Relaxed surfaces of IrCo7Pt24 (Pm-3m)

Miller indices refer to the conventional cell with roughly a = 7.8 Å. A slab's termination, or an adsorbate's site, needn't be the most stable one. Unless it was free, the lattice is the bulk crystal's, which may come from another functional.

A (111) slab (14 Co, 2 Ir and 48 Pt atoms, net moment 47 μB), relaxed in r2SCAN with the first 32 atoms held:
64
Lattice="10.9643 0 0 5.4822 9.4954 0 0 0 21.0523" pbc="T T F"
Pt 1.394 0.805 5.937
Pt 4.101 0.805 5.929
Pt 6.864 0.805 5.929
Pt 9.57 0.805 5.937
Pt 2.748 3.149 5.929
Pt 8.217 3.149 5.929
Ir 5.482 3.165 5.933
Pt 4.129 5.541 5.929
Pt 6.835 5.541 5.929
Pt 9.622 5.555 5.938
Pt 12.307 5.555 5.938
Pt 5.482 7.885 5.937
Pt 10.964 7.88 5.938
Co 10.964 3.16 5.963
Co 8.219 7.915 5.963
Co 13.71 7.915 5.963
Pt 10.964 1.59 8.144
Pt 6.859 8.7 8.144
Pt 15.069 8.7 8.144
Co 2.741 1.583 8.155
Pt 5.482 1.575 8.166
Co 8.223 1.583 8.155
Pt 4.105 3.96 8.166
Pt 6.859 3.96 8.166
Pt 9.598 3.964 8.155
Pt 12.331 3.964 8.155
Co 5.482 6.33 8.155
Pt 8.232 6.33 8.155
Co 10.964 6.33 8.155
Pt 13.697 6.33 8.155
Pt 9.598 8.697 8.155
Pt 12.331 8.697 8.155
Ir 0 0 10.435
Pt 2.755 0 10.359
Co 5.482 0.004 10.433
Pt 8.209 0 10.359
Pt 1.378 2.386 10.359
Pt 4.115 2.376 10.372
Pt 6.849 2.376 10.372
Pt 9.587 2.386 10.359
Co 2.745 4.746 10.433
Pt 5.482 4.743 10.372
Co 8.219 4.746 10.433
Pt 10.964 4.753 10.361
Pt 4.105 7.109 10.359
Pt 6.86 7.109 10.359
Pt 9.599 7.119 10.361
Pt 12.33 7.119 10.361
Pt 1.37 0.791 12.621
Pt 4.137 0.782 12.602
Pt 6.827 0.782 12.602
Pt 9.595 0.791 12.621
Pt 2.746 3.192 12.602
Co 5.482 3.165 12.59
Pt 8.219 3.192 12.602
Co 10.964 3.177 12.578
Pt 4.091 5.522 12.602
Pt 6.874 5.522 12.602
Pt 9.576 5.529 12.594
Pt 12.353 5.529 12.594
Pt 5.482 7.914 12.621
Co 8.234 7.907 12.578
Pt 10.964 7.933 12.594
Co 13.695 7.907 12.578

A (111) slab (14 Co, 2 Ir and 48 Pt atoms, net moment 46.5 μB), relaxed in r2SCAN with the first 32 atoms held:
64
Lattice="10.9643 0 0 5.4822 9.4954 0 0 0 21.0523" pbc="T T F"
Pt 1.363 0.787 5.922
Pt 4.14 0.779 5.939
Pt 6.824 0.779 5.939
Pt 9.601 0.787 5.922
Pt 2.745 3.196 5.939
Co 5.482 3.165 5.938
Pt 8.219 3.196 5.939
Co 10.964 3.176 5.95
Pt 4.087 5.52 5.939
Pt 6.877 5.52 5.939
Pt 9.573 5.527 5.946
Pt 12.355 5.527 5.946
Pt 5.482 7.921 5.922
Co 8.232 7.907 5.95
Pt 10.964 7.936 5.946
Co 13.696 7.907 5.95
Ir 0 0 8.159
Pt 2.755 0 8.159
Co 5.482 0 8.159
Pt 8.21 0 8.159
Pt 1.377 2.386 8.159
Pt 4.116 2.376 8.152
Pt 6.848 2.376 8.152
Pt 9.587 2.386 8.159
Co 2.741 4.748 8.159
Pt 5.482 4.743 8.152
Co 8.223 4.748 8.159
Pt 10.964 4.753 8.166
Pt 4.105 7.11 8.159
Pt 6.859 7.11 8.159
Pt 9.598 7.119 8.166
Pt 12.331 7.119 8.166
Pt 5.482 1.566 10.345
Pt 4.098 3.965 10.345
Pt 6.867 3.965 10.345
Co 2.743 1.584 10.441
Co 8.221 1.584 10.441
Pt 10.964 1.589 10.382
Pt 9.596 3.96 10.374
Pt 12.332 3.96 10.374
Co 5.482 6.328 10.441
Pt 8.228 6.331 10.374
Co 10.964 6.33 10.439
Pt 13.701 6.331 10.374
Pt 6.858 8.701 10.382
Pt 9.596 8.7 10.374
Pt 12.333 8.7 10.374
Pt 15.071 8.701 10.382
Pt 1.391 0.803 12.606
Pt 4.105 0.805 12.608
Pt 6.859 0.805 12.608
Pt 9.573 0.803 12.606
Pt 2.75 3.152 12.608
Ir 5.482 3.165 12.587
Pt 8.214 3.152 12.608
Co 10.964 3.159 12.567
Pt 4.127 5.537 12.608
Pt 6.837 5.537 12.608
Pt 9.618 5.553 12.604
Pt 12.31 5.553 12.604
Pt 5.482 7.889 12.606
Co 8.218 7.916 12.567
Pt 10.964 7.885 12.604
Co 13.711 7.916 12.567

A (111) slab with H2O added as an adsorbate (14 Co, 2 H, 2 Ir, 1 O and 48 Pt atoms, net moment 45 μB), relaxed in r2SCAN with the first 32 atoms held:
67
Lattice="10.9643 0 0 5.4822 9.4954 0 0 0 21.0523" pbc="T T F"
Pt 1.394 0.805 5.937
Pt 4.101 0.805 5.929
Pt 6.864 0.805 5.929
Pt 9.57 0.805 5.937
Pt 2.748 3.149 5.929
Pt 8.217 3.149 5.929
Ir 5.482 3.165 5.933
Pt 4.129 5.541 5.929
Pt 6.835 5.541 5.929
Pt 9.622 5.555 5.938
Pt 12.307 5.555 5.938
Pt 5.482 7.885 5.937
Pt 10.964 7.88 5.938
Co 10.964 3.16 5.963
Co 8.219 7.915 5.963
Co 13.71 7.915 5.963
Pt 10.964 1.59 8.144
Pt 6.859 8.7 8.144
Pt 15.069 8.7 8.144
Co 2.741 1.583 8.155
Pt 5.482 1.575 8.166
Co 8.223 1.583 8.155
Pt 4.105 3.96 8.166
Pt 6.859 3.96 8.166
Pt 9.598 3.964 8.155
Pt 12.331 3.964 8.155
Co 5.482 6.33 8.155
Pt 8.232 6.33 8.155
Co 10.964 6.33 8.155
Pt 13.697 6.33 8.155
Pt 9.598 8.697 8.155
Pt 12.331 8.697 8.155
Ir 0.001 -0.001 10.43
Co 5.482 0.007 10.43
Pt 1.38 2.387 10.353
Pt 4.114 2.376 10.365
Pt 6.849 2.376 10.371
Pt 9.588 2.386 10.358
Co 2.748 4.744 10.429
Pt 5.482 4.745 10.365
Co 8.218 4.745 10.43
Pt 10.965 4.757 10.354
Pt 4.105 7.107 10.353
Pt 6.866 7.114 10.377
Pt 9.593 7.122 10.378
Pt 12.328 7.116 10.354
Pt 8.237 9.488 10.377
Pt 13.692 9.494 10.358
Pt 1.356 0.81 12.611
Pt 4.155 0.797 12.596
Pt 6.835 0.785 12.605
Pt 9.588 0.795 12.62
Pt 2.746 3.194 12.599
Co 5.481 3.166 12.593
Pt 8.221 3.184 12.605
Co 10.968 3.179 12.581
Pt 4.09 5.521 12.599
Pt 6.87 5.5 12.597
Pt 9.584 5.503 12.591
Pt 12.355 5.528 12.594
Pt 5.46 7.917 12.611
Pt 10.991 7.94 12.591
Co 13.695 7.903 12.581
Co 8.233 7.908 12.695
O 8.293 7.872 14.818
H 8.352 6.935 15.051
H 9.15 8.256 15.05

A (111) slab with H2O added as an adsorbate (14 Co, 2 H, 2 Ir, 1 O and 48 Pt atoms, net moment 44.9 μB), relaxed in r2SCAN with the first 32 atoms held:
67
Lattice="10.9643 0 0 5.4822 9.4954 0 0 0 21.0523" pbc="T T F"
Pt 1.363 0.787 5.922
Pt 4.14 0.779 5.939
Pt 6.824 0.779 5.939
Pt 9.601 0.787 5.922
Pt 2.745 3.196 5.939
Co 5.482 3.165 5.938
Pt 8.219 3.196 5.939
Co 10.964 3.176 5.95
Pt 4.087 5.52 5.939
Pt 6.877 5.52 5.939
Pt 9.573 5.527 5.946
Pt 12.355 5.527 5.946
Pt 5.482 7.921 5.922
Co 8.232 7.907 5.95
Pt 10.964 7.936 5.946
Co 13.696 7.907 5.95
Ir 0 0 8.159
Pt 2.755 0 8.159
Co 5.482 0 8.159
Pt 8.21 0 8.159
Pt 1.377 2.386 8.159
Pt 4.116 2.376 8.152
Pt 6.848 2.376 8.152
Pt 9.587 2.386 8.159
Co 2.741 4.748 8.159
Pt 5.482 4.743 8.152
Co 8.223 4.748 8.159
Pt 10.964 4.753 8.166
Pt 4.105 7.11 8.159
Pt 6.859 7.11 8.159
Pt 9.598 7.119 8.166
Pt 12.331 7.119 8.166
Pt 5.482 1.566 10.34
Pt 4.094 3.967 10.338
Pt 6.868 3.966 10.343
Co 2.744 1.586 10.437
Co 8.224 1.585 10.436
Pt 10.967 1.592 10.377
Pt 9.598 3.963 10.372
Pt 12.336 3.964 10.364
Co 5.483 6.328 10.438
Pt 8.228 6.333 10.374
Co 10.965 6.332 10.437
Pt 13.703 6.342 10.397
Pt 6.86 8.706 10.372
Pt 9.599 8.701 10.368
Pt 12.341 8.693 10.394
Pt 15.069 8.698 10.392
Pt 1.395 0.805 12.601
Pt 4.102 0.805 12.605
Pt 6.856 0.826 12.598
Pt 9.576 0.821 12.594
Pt 2.748 3.153 12.608
Ir 5.481 3.165 12.584
Pt 8.217 3.16 12.612
Co 10.969 3.157 12.567
Pt 4.141 5.523 12.608
Pt 6.843 5.535 12.617
Pt 9.609 5.548 12.612
Pt 12.288 5.533 12.602
Pt 5.508 7.879 12.593
Co 8.218 7.92 12.569
Pt 10.94 7.879 12.606
Co 13.706 7.931 12.7
O 13.737 7.797 14.821
H 14.478 7.207 15.022
H 12.941 7.296 15.051

A (111) slab with H2O added as an adsorbate (14 Co, 2 H, 2 Ir, 1 O and 48 Pt atoms, net moment 43.5 μB), relaxed in r2SCAN with the first 32 atoms held:
67
Lattice="10.9643 0 0 5.4822 9.4954 0 0 0 21.0523" pbc="T T F"
Pt 1.363 0.787 5.922
Pt 4.14 0.779 5.939
Pt 6.824 0.779 5.939
Pt 9.601 0.787 5.922
Pt 2.745 3.196 5.939
Co 5.482 3.165 5.938
Pt 8.219 3.196 5.939
Co 10.964 3.176 5.95
Pt 4.087 5.52 5.939
Pt 6.877 5.52 5.939
Pt 9.573 5.527 5.946
Pt 12.355 5.527 5.946
Pt 5.482 7.921 5.922
Co 8.232 7.907 5.95
Pt 10.964 7.936 5.946
Co 13.696 7.907 5.95
Ir 0 0 8.159
Pt 2.755 0 8.159
Co 5.482 0 8.159
Pt 8.21 0 8.159
Pt 1.377 2.386 8.159
Pt 4.116 2.376 8.152
Pt 6.848 2.376 8.152
Pt 9.587 2.386 8.159
Co 2.741 4.748 8.159
Pt 5.482 4.743 8.152
Co 8.223 4.748 8.159
Pt 10.964 4.753 8.166
Pt 4.105 7.11 8.159
Pt 6.859 7.11 8.159
Pt 9.598 7.119 8.166
Pt 12.331 7.119 8.166
Co 2.744 1.584 10.437
Pt 5.481 1.574 10.363
Co 8.221 1.584 10.436
Pt 10.966 1.59 10.378
Pt 4.099 3.964 10.358
Pt 6.86 3.962 10.364
Pt 9.595 3.964 10.365
Pt 12.334 3.965 10.364
Co 5.482 6.327 10.436
Pt 8.23 6.327 10.365
Co 10.964 6.331 10.436
Pt 13.697 6.327 10.363
Pt 6.86 8.7 10.379
Pt 9.6 8.7 10.364
Pt 12.329 8.7 10.365
Pt 15.07 8.699 10.378
Pt 1.387 0.799 12.609
Pt 4.09 0.787 12.607
Pt 6.876 0.784 12.601
Pt 9.582 0.798 12.606
Pt 2.725 3.147 12.606
Pt 8.242 3.149 12.601
Ir 5.49 3.162 12.636
Co 10.968 3.156 12.559
Pt 4.119 5.563 12.606
Pt 6.847 5.561 12.605
Pt 9.621 5.555 12.602
Pt 12.31 5.554 12.603
Pt 5.484 7.895 12.609
Co 8.216 7.918 12.559
Pt 10.964 7.882 12.602
Co 13.716 7.915 12.558
O 5.425 3.198 14.83
H 4.595 2.736 15.02
H 5.254 4.134 15.015

A (111) slab with NH3 added as an adsorbate (14 Co, 3 H, 2 Ir, 1 N and 48 Pt atoms, net moment 43.3 μB), relaxed in r2SCAN with the first 32 atoms held:
68
Lattice="10.9643 0 0 5.4822 9.4954 0 0 0 21.0523" pbc="T T F"
Pt 1.363 0.787 5.922
Pt 4.14 0.779 5.939
Pt 6.824 0.779 5.939
Pt 9.601 0.787 5.922
Pt 2.745 3.196 5.939
Co 5.482 3.165 5.938
Pt 8.219 3.196 5.939
Co 10.964 3.176 5.95
Pt 4.087 5.52 5.939
Pt 6.877 5.52 5.939
Pt 9.573 5.527 5.946
Pt 12.355 5.527 5.946
Pt 5.482 7.921 5.922
Co 8.232 7.907 5.95
Pt 10.964 7.936 5.946
Co 13.696 7.907 5.95
Ir 0 0 8.159
Pt 2.755 0 8.159
Co 5.482 0 8.159
Pt 8.21 0 8.159
Pt 1.377 2.386 8.159
Pt 4.116 2.376 8.152
Pt 6.848 2.376 8.152
Pt 9.587 2.386 8.159
Co 2.741 4.748 8.159
Pt 5.482 4.743 8.152
Co 8.223 4.748 8.159
Pt 10.964 4.753 8.166
Pt 4.105 7.11 8.159
Pt 6.859 7.11 8.159
Pt 9.598 7.119 8.166
Pt 12.331 7.119 8.166
Co 2.745 1.585 10.433
Pt 5.482 1.577 10.364
Co 8.219 1.585 10.433
Pt 10.964 1.591 10.377
Pt 4.106 3.96 10.363
Pt 6.858 3.96 10.363
Pt 9.593 3.964 10.365
Pt 12.336 3.964 10.365
Co 5.482 6.326 10.432
Pt 8.23 6.326 10.365
Co 10.964 6.33 10.436
Pt 13.699 6.326 10.365
Pt 6.86 8.7 10.377
Pt 9.601 8.701 10.365
Pt 12.328 8.701 10.365
Pt 15.068 8.7 10.377
Pt 1.384 0.8 12.607
Pt 4.087 0.785 12.603
Pt 6.877 0.785 12.602
Pt 9.58 0.8 12.607
Pt 2.722 3.147 12.601
Pt 8.241 3.148 12.602
Co 10.964 3.157 12.557
Pt 4.118 5.564 12.602
Pt 6.846 5.565 12.601
Pt 9.621 5.555 12.604
Pt 12.308 5.555 12.604
Pt 5.482 7.897 12.607
Co 8.216 7.918 12.557
Pt 10.964 7.882 12.604
Co 13.713 7.918 12.557
Ir 5.482 3.166 12.687
N 5.479 3.172 14.778
H 5.444 2.219 15.125
H 6.322 3.619 15.124
H 4.671 3.68 15.123
